Relaxed structures from a DFT study of one V atom on free-standing monolayer 1H-MoS2 with two S vacancies, one in each face and as close as they can be

They can include metastable forms and reference structures, such as a clean host or a free molecule. Learned potentials proposed many of the starting structures, and made any amorphous part.

A slab (Mo27S52V, net moment 1 μB), relaxed in r2SCAN+rVV10:
80
Lattice="14.2758 8.2421 0 -14.2758 8.2421 0 0 0 17" pbc="T T F"
S -1.538 2.734 6.792
S 1.541 2.667 6.845
S -3.165 5.484 6.847
S -11.189 8.231 6.846
S 11.142 8.215 6.784
S -0.001 10.992 6.842
S 3.174 10.989 6.847
S 9.525 10.976 6.842
S -4.762 13.727 6.841
S -1.583 13.772 6.785
S 1.605 13.774 6.792
S -9.516 5.495 6.852
S -6.341 5.49 6.858
S 0.008 5.484 6.852
S 3.164 5.462 6.862
S 6.34 5.483 6.861
S -7.957 8.24 6.863
S -4.761 8.24 6.864
S -1.586 8.24 6.856
S 1.591 8.236 6.858
S 4.763 8.229 6.864
S 7.951 8.24 6.855
S -9.533 10.972 6.862
S -6.351 10.979 6.861
S -3.158 10.996 6.855
S 6.35 10.979 6.856
Mo 12.757 9.105 8.29
Mo -0.005 14.726 8.291
Mo -3.155 3.633 8.383
Mo 0.006 3.626 8.39
Mo 3.148 3.618 8.413
Mo -11.126 6.422 8.391
Mo -7.936 6.406 8.412
Mo -4.75 6.399 8.412
Mo -1.581 6.399 8.406
Mo 1.586 6.397 8.411
Mo 4.752 6.392 8.418
Mo 7.941 6.405 8.406
Mo -12.818 9.077 8.398
Mo -9.562 9.148 8.413
Mo -6.357 9.15 8.418
Mo 6.359 9.148 8.414
Mo 9.564 9.149 8.393
Mo -3.167 9.163 8.414
Mo 0.002 9.161 8.408
Mo 3.174 9.16 8.412
Mo -7.939 11.893 8.417
Mo -4.751 11.905 8.406
Mo -1.564 11.938 8.393
Mo 1.575 11.924 8.383
Mo 4.758 11.904 8.406
Mo 7.941 11.894 8.408
Mo -3.144 14.661 8.366
S -1.54 2.632 9.913
S -4.732 2.731 9.947
S 11.265 8.232 9.943
S 0.006 11.009 9.947
S -4.729 13.746 9.943
S 1.516 13.823 9.913
S -1.508 13.87 9.944
S 1.528 2.635 9.965
S -6.341 5.486 9.965
S -3.158 5.46 9.955
S 0.001 5.466 9.953
S 3.159 5.46 9.968
S 6.35 5.488 9.968
S -11.224 8.236 9.966
S -7.961 8.236 9.968
S -4.757 8.237 9.967
S -1.582 8.237 9.965
S 1.587 8.239 9.965
S 4.762 8.235 9.967
S 7.971 8.239 9.958
S -9.537 10.97 9.967
S -6.342 10.986 9.968
S -3.148 11.014 9.958
S 3.156 11.008 9.955
S 6.349 10.984 9.965
S 4.741 13.74 9.953
V -0.28 16.315 10.216

A slab (Mo27S52V, net moment 3 μB), relaxed in r2SCAN+rVV10:
80
Lattice="14.2758 8.2421 0 -14.2758 8.2421 0 0 0 17" pbc="T T F"
S -1.553 2.697 6.784
S 1.549 2.697 6.784
S -0.002 5.472 6.841
S -11.135 8.176 6.792
S -7.939 8.21 6.847
S 7.935 8.21 6.847
S 11.131 8.176 6.792
S -9.528 10.958 6.842
S 9.524 10.959 6.842
S -1.548 13.785 6.845
S 1.544 13.785 6.845
S -3.169 5.449 6.854
S 3.165 5.448 6.854
S -6.342 5.465 6.856
S 6.338 5.465 6.856
S -4.754 8.214 6.864
S -1.588 8.222 6.861
S 1.584 8.222 6.861
S 4.75 8.214 6.864
S -6.346 10.958 6.858
S -3.157 10.983 6.862
S -0.002 10.982 6.862
S 3.153 10.982 6.862
S 6.342 10.958 6.858
S -4.754 13.705 6.852
S 4.75 13.705 6.852
Mo -12.765 9.095 8.291
Mo 12.761 9.095 8.291
Mo -3.15 3.597 8.393
Mo -0.002 3.603 8.366
Mo 3.146 3.596 8.393
Mo -7.939 6.381 8.405
Mo -4.752 6.372 8.414
Mo -1.585 6.374 8.406
Mo 1.581 6.374 8.406
Mo 4.748 6.372 8.414
Mo 7.935 6.381 8.405
Mo -9.548 9.127 8.383
Mo -6.354 9.125 8.412
Mo -3.168 9.142 8.418
Mo -0.002 9.141 8.417
Mo 3.164 9.142 8.418
Mo 6.35 9.125 8.412
Mo 9.543 9.127 8.383
Mo -7.941 11.872 8.408
Mo -4.756 11.881 8.412
Mo -1.567 11.918 8.413
Mo 1.564 11.918 8.413
Mo 4.752 11.881 8.412
Mo 7.937 11.872 8.408
Mo -3.146 14.636 8.39
Mo 3.142 14.636 8.39
Mo -0.002 14.773 8.399
S -1.505 2.582 9.944
S 1.501 2.582 9.943
S -0.002 5.434 9.943
S -11.222 8.23 9.913
S 11.218 8.23 9.913
S -9.54 10.944 9.947
S 9.536 10.944 9.947
S -3.159 5.431 9.957
S 3.155 5.431 9.957
S -6.347 5.463 9.964
S 6.343 5.463 9.964
S -7.964 8.216 9.955
S -4.759 8.213 9.966
S -1.586 8.211 9.968
S 1.582 8.211 9.968
S 4.755 8.213 9.966
S 7.959 8.216 9.955
S -6.35 10.96 9.965
S -3.158 10.988 9.968
S -0.002 10.986 9.967
S 3.154 10.988 9.968
S 6.346 10.96 9.965
S -4.742 13.72 9.953
S 4.738 13.72 9.953
S -1.527 13.813 9.966
S 1.523 13.813 9.966
V -0.002 0.296 10.216

A slab (Mo27S52V, net moment 1 μB), relaxed in r2SCAN+rVV10:
80
Lattice="14.2758 8.2421 0 -14.2758 8.2421 0 0 0 17" pbc="T T F"
S -1.552 2.743 6.785
S 1.549 2.743 6.784
S -4.751 2.763 6.842
S 4.748 2.763 6.842
S -0.001 5.518 6.84
S -11.134 8.223 6.792
S 11.132 8.223 6.792
S -7.938 8.257 6.847
S 7.935 8.257 6.847
S -1.547 13.832 6.845
S 1.545 13.832 6.844
S -9.525 5.51 6.852
S -6.341 5.512 6.856
S -3.168 5.495 6.854
S 3.166 5.495 6.854
S 6.338 5.512 6.855
S 9.522 5.51 6.852
S -4.753 8.261 6.863
S -1.587 8.268 6.861
S 1.584 8.268 6.86
S 4.751 8.261 6.863
S -6.345 11.005 6.857
S -3.156 11.029 6.862
S -0.001 11.028 6.861
S 3.153 11.029 6.861
S 6.343 11.005 6.857
Mo -1.514 0.899 8.291
Mo 1.512 0.9 8.291
Mo -3.15 3.643 8.392
Mo -0.002 3.65 8.366
Mo 3.147 3.643 8.392
Mo -6.338 3.676 8.408
Mo 6.335 3.676 8.408
Mo -11.133 6.44 8.39
Mo -7.938 6.428 8.405
Mo -4.751 6.419 8.414
Mo -1.585 6.42 8.406
Mo 1.582 6.42 8.406
Mo 4.748 6.419 8.414
Mo 7.935 6.428 8.405
Mo 11.13 6.441 8.39
Mo -9.547 9.174 8.383
Mo -6.353 9.172 8.411
Mo -3.167 9.189 8.417
Mo -0.001 9.187 8.416
Mo 3.165 9.189 8.417
Mo 6.351 9.172 8.411
Mo 9.544 9.174 8.383
Mo -4.755 11.928 8.411
Mo 4.752 11.928 8.411
Mo -1.567 11.965 8.412
Mo 1.564 11.965 8.412
Mo -0.001 14.82 8.397
S -1.504 2.628 9.944
S 1.502 2.629 9.944
S -4.739 2.749 9.947
S 4.737 2.749 9.947
S -0.001 5.481 9.943
S -11.221 8.276 9.913
S 11.218 8.276 9.913
S -9.536 5.524 9.953
S -6.346 5.51 9.964
S -3.158 5.477 9.957
S 3.155 5.478 9.957
S 6.343 5.51 9.964
S 9.534 5.525 9.953
S -7.962 8.263 9.955
S -4.758 8.259 9.966
S -1.586 8.258 9.968
S 1.583 8.257 9.968
S 4.756 8.259 9.966
S 7.96 8.263 9.954
S -6.349 11.007 9.964
S -3.157 11.035 9.967
S -0.001 11.033 9.967
S 3.154 11.034 9.967
S 6.347 11.007 9.964
S -1.526 13.86 9.964
S 1.524 13.859 9.964
V 0 0.344 10.216

A slab (Mo27S52V, net moment 3 μB), relaxed in r2SCAN+rVV10:
80
Lattice="14.2758 8.2421 0 -14.2758 8.2421 0 0 0 17" pbc="T T F"
Mo -0.157 0.581 6.947
S -1.604 2.647 6.916
S 1.51 2.618 6.871
S -9.522 5.502 6.922
S -6.359 5.496 6.926
S -3.196 5.469 6.915
S -0.026 5.457 6.904
S 3.145 5.455 6.906
S 6.321 5.491 6.922
S 9.496 5.513 6.929
S -7.941 8.248 6.939
S -1.605 8.244 6.902
S 1.559 8.24 6.897
S 4.726 8.242 6.912
S 7.906 8.245 6.931
S -11.103 8.253 6.941
S -4.768 8.252 6.92
S -9.526 10.968 6.94
S -6.36 10.995 6.927
S -3.176 11.029 6.909
S -0.02 11.031 6.901
S 3.137 11.02 6.905
S 6.322 10.989 6.922
S 9.478 10.976 6.939
S 1.542 13.844 6.879
S -1.578 13.862 6.88
S 11.112 8.272 6.96
Mo 1.558 6.39 8.449
Mo -0.02 9.176 8.448
Mo 0 14.837 8.387
Mo -3.2 3.636 8.483
Mo -0.022 3.61 8.459
Mo 3.141 3.62 8.47
Mo 6.325 3.664 8.484
Mo -11.11 6.431 8.475
Mo -7.937 6.413 8.487
Mo -4.766 6.412 8.474
Mo -1.603 6.395 8.455
Mo 4.721 6.401 8.464
Mo 7.899 6.415 8.484
Mo 11.085 6.438 8.487
Mo -12.623 9.079 8.538
Mo -9.513 9.152 8.519
Mo -6.349 9.162 8.484
Mo -3.175 9.179 8.461
Mo 3.135 9.171 8.455
Mo 6.308 9.155 8.476
Mo 9.474 9.156 8.51
Mo -4.771 11.919 8.473
Mo 4.732 11.909 8.468
Mo 7.905 11.907 8.485
Mo -1.584 11.973 8.451
Mo 1.55 11.965 8.452
V 12.501 9.151 8.584
S -1.595 2.711 10.045
S 1.537 2.693 10.044
S 4.733 2.756 10.046
S -6.351 5.5 10.039
S -3.183 5.484 10.025
S -0.02 5.465 9.999
S 3.135 5.468 10.012
S 6.307 5.501 10.034
S 9.497 5.497 10.032
S -1.593 8.246 10.006
S 1.553 8.239 10.002
S 4.706 8.242 10.018
S 7.879 8.24 10.049
S -4.748 8.253 10.027
S -6.351 10.999 10.037
S -3.156 11.029 10.013
S -0.019 11.03 10
S 3.121 11.018 10.01
S 6.308 10.989 10.033
S 4.741 13.727 10.028
S -1.536 13.865 9.99
S 1.519 13.857 9.995
S -11.081 8.172 10.129
S -7.917 8.237 10.056
S 11.051 8.205 10.116
S 9.487 10.993 10.05

A slab (Mo27S52V, net moment 3 μB), relaxed in r2SCAN+rVV10:
80
Lattice="14.2758 8.2421 0 -14.2758 8.2421 0 0 0 17" pbc="T T F"
S 1.829 13.58 6.801
S -4.778 2.788 6.949
S -1.63 2.917 6.857
S 3.132 5.439 6.945
S -9.443 5.469 6.945
S -6.331 5.521 6.939
S -0.014 5.52 6.948
S 6.318 5.466 6.942
S 9.483 5.506 6.929
S -3.198 5.586 6.93
S 1.584 8.225 6.942
S 4.766 8.18 6.939
S 7.911 8.235 6.936
S -7.968 8.252 6.944
S -4.776 8.3 6.944
S -1.597 8.28 6.941
S 11.08 8.317 6.929
S 3.255 10.894 6.931
S -6.362 11.005 6.947
S -3.148 11.045 6.949
S 6.369 10.966 6.94
S 1.476 2.625 6.96
S 4.703 2.715 6.952
S -11.236 8.206 6.971
S 0.027 10.989 6.953
S -1.505 13.874 6.964
Mo -1.783 1.262 8.501
Mo 3.101 3.605 8.5
Mo 6.309 3.645 8.5
Mo -6.348 3.686 8.5
Mo -0.057 3.681 8.5
Mo -3.207 3.782 8.5
Mo -7.903 6.419 8.5
Mo 1.573 6.402 8.5
Mo 4.733 6.358 8.5
Mo 7.903 6.404 8.5
Mo 11.016 6.439 8.5
Mo -4.768 6.471 8.5
Mo -1.605 6.457 8.5
Mo -12.855 9.059 8.5
Mo -9.581 9.129 8.5
Mo 3.201 9.095 8.5
Mo 6.339 9.128 8.5
Mo -6.375 9.182 8.5
Mo -3.178 9.207 8.5
Mo 0.001 9.162 8.5
Mo 9.464 9.186 8.5
Mo 1.702 11.793 8.5
Mo -4.762 11.935 8.5
Mo 4.803 11.863 8.5
Mo -1.553 11.954 8.5
Mo 0.418 14.249 8.5
Mo 3.226 14.575 8.5
V -0.852 15.848 8.5
S 1.476 2.626 10.041
S 4.703 2.715 10.048
S -11.236 8.206 10.03
S 0.027 10.989 10.047
S -1.504 13.875 10.037
S -4.778 2.788 10.051
S -1.63 2.918 10.144
S 3.132 5.439 10.055
S -9.443 5.469 10.055
S -6.331 5.521 10.062
S -0.014 5.52 10.053
S 6.318 5.466 10.058
S 9.483 5.506 10.071
S -3.198 5.586 10.07
S 1.584 8.225 10.058
S 4.765 8.18 10.061
S 7.911 8.235 10.065
S -7.968 8.252 10.056
S -4.776 8.3 10.057
S -1.597 8.28 10.059
S 11.08 8.317 10.072
S 3.255 10.894 10.07
S -6.362 11.005 10.054
S -3.148 11.045 10.051
S 6.369 10.966 10.06
S 1.829 13.58 10.199

A slab (Mo27S52V, net moment 3 μB), relaxed in r2SCAN+rVV10:
80
Lattice="14.2758 8.2421 0 -14.2758 8.2421 0 0 0 17" pbc="T T F"
S -1.545 2.683 6.845
S 1.534 2.75 6.792
S 4.747 2.75 6.841
S -9.518 5.501 6.84
S 3.161 5.5 6.847
S -11.146 8.232 6.784
S 11.185 8.248 6.845
S -3.178 11.005 6.847
S -0.003 11.008 6.841
S -1.609 13.79 6.792
S 1.579 13.788 6.784
S -4.746 2.746 6.861
S -6.343 5.499 6.861
S -3.168 5.478 6.862
S -0.011 5.5 6.852
S 6.337 5.506 6.857
S 9.512 5.511 6.852
S -4.767 8.245 6.863
S -7.954 8.256 6.854
S -1.595 8.252 6.857
S 1.582 8.256 6.855
S 4.757 8.256 6.863
S 7.953 8.256 6.862
S -6.353 10.995 6.855
S 3.154 11.012 6.854
S 6.347 10.995 6.861
Mo 1.514 0.879 8.29
Mo 0.001 14.742 8.29
Mo -1.463 0.85 8.399
Mo -3.152 3.634 8.412
Mo -0.009 3.642 8.39
Mo 3.151 3.649 8.383
Mo -6.34 3.667 8.416
Mo 6.331 3.667 8.407
Mo -11.136 6.435 8.366
Mo -7.945 6.421 8.405
Mo -4.756 6.408 8.417
Mo -1.59 6.413 8.411
Mo 1.577 6.415 8.405
Mo 4.746 6.415 8.411
Mo 7.932 6.422 8.411
Mo 11.122 6.438 8.39
Mo -9.568 9.165 8.392
Mo -6.363 9.164 8.414
Mo -3.177 9.176 8.411
Mo -0.005 9.176 8.407
Mo 3.163 9.179 8.414
Mo 6.353 9.166 8.417
Mo 9.558 9.164 8.412
Mo -4.762 11.92 8.405
Mo -1.579 11.94 8.383
Mo 4.747 11.921 8.405
Mo 1.56 11.954 8.392
S 1.537 2.648 9.913
S 4.728 2.747 9.946
S -9.55 5.52 9.943
S -11.269 8.248 9.943
S -0.009 11.025 9.946
S -1.52 13.839 9.912
S 1.504 13.887 9.943
S -4.742 2.744 9.967
S -1.531 2.651 9.965
S -6.353 5.504 9.968
S -3.163 5.476 9.968
S -0.004 5.482 9.953
S 3.154 5.476 9.954
S 6.337 5.501 9.964
S 9.531 5.514 9.953
S -7.975 8.255 9.957
S -4.765 8.251 9.966
S -1.591 8.255 9.964
S 1.578 8.253 9.964
S 4.753 8.253 9.966
S 7.957 8.252 9.967
S 11.219 8.252 9.965
S -6.353 11 9.964
S -3.16 11.024 9.954
S 3.144 11.03 9.957
S 6.338 11.001 9.968
V -14.001 8.089 10.216

A slab (Mo27S52V, net moment 1 μB), relaxed in r2SCAN+rVV10:
80
Lattice="14.2758 8.2421 0 -14.2758 8.2421 0 0 0 17" pbc="T T F"
V 13.982 8.078 6.783
S 1.526 2.646 7.035
S 4.737 2.738 7.033
S -9.536 5.508 7.047
S -6.342 5.496 7.036
S -3.159 5.471 7.046
S -0.001 5.477 7.047
S 3.158 5.47 7.033
S 6.349 5.498 7.033
S -11.225 8.246 7.035
S -7.963 8.247 7.033
S -4.758 8.247 7.034
S -1.583 8.247 7.036
S 1.586 8.249 7.036
S 4.76 8.245 7.035
S 7.97 8.25 7.044
S -6.343 10.996 7.033
S -3.149 11.024 7.043
S 3.155 11.018 7.046
S 6.348 10.994 7.037
S -1.541 2.642 7.088
S -4.734 2.741 7.054
S 9.546 5.514 7.058
S 11.264 8.242 7.057
S 0.005 11.019 7.054
S 1.514 13.832 7.088
S -1.508 13.882 7.056
Mo 1.455 0.844 8.601
Mo -3.156 3.643 8.618
Mo 0.004 3.637 8.61
Mo 3.147 3.628 8.587
Mo -6.336 3.662 8.593
Mo 6.335 3.661 8.584
Mo -11.128 6.432 8.61
Mo -7.938 6.416 8.589
Mo -4.751 6.41 8.589
Mo -1.583 6.41 8.595
Mo 1.585 6.407 8.589
Mo 4.751 6.402 8.583
Mo 7.94 6.416 8.595
Mo 11.131 6.43 8.635
Mo -9.564 9.159 8.587
Mo -6.359 9.16 8.583
Mo -3.168 9.174 8.587
Mo 0 9.171 8.593
Mo 3.172 9.17 8.589
Mo 6.358 9.159 8.587
Mo 9.562 9.16 8.608
Mo -4.753 11.915 8.595
Mo -1.565 11.949 8.608
Mo 1.574 11.934 8.618
Mo 4.757 11.914 8.596
Mo 12.755 9.116 8.711
Mo -0.007 14.736 8.71
S 4.741 2.74 10.139
S -9.517 5.506 10.148
S -6.343 5.501 10.143
S 0.006 5.495 10.148
S 3.163 5.471 10.139
S 6.338 5.493 10.14
S 1.589 8.246 10.143
S 4.761 8.239 10.137
S 7.949 8.25 10.147
S -7.959 8.25 10.138
S -4.762 8.251 10.137
S -1.588 8.251 10.145
S -6.352 10.989 10.14
S -3.159 11.007 10.146
S 6.348 10.989 10.145
S -4.752 2.744 10.159
S -1.539 2.745 10.209
S 1.539 2.676 10.154
S -3.167 5.495 10.154
S 9.513 5.495 10.16
S -11.192 8.242 10.154
S 11.14 8.226 10.217
S -0.002 11.002 10.159
S 3.173 10.999 10.154
S -1.584 13.782 10.216
S 1.604 13.784 10.209
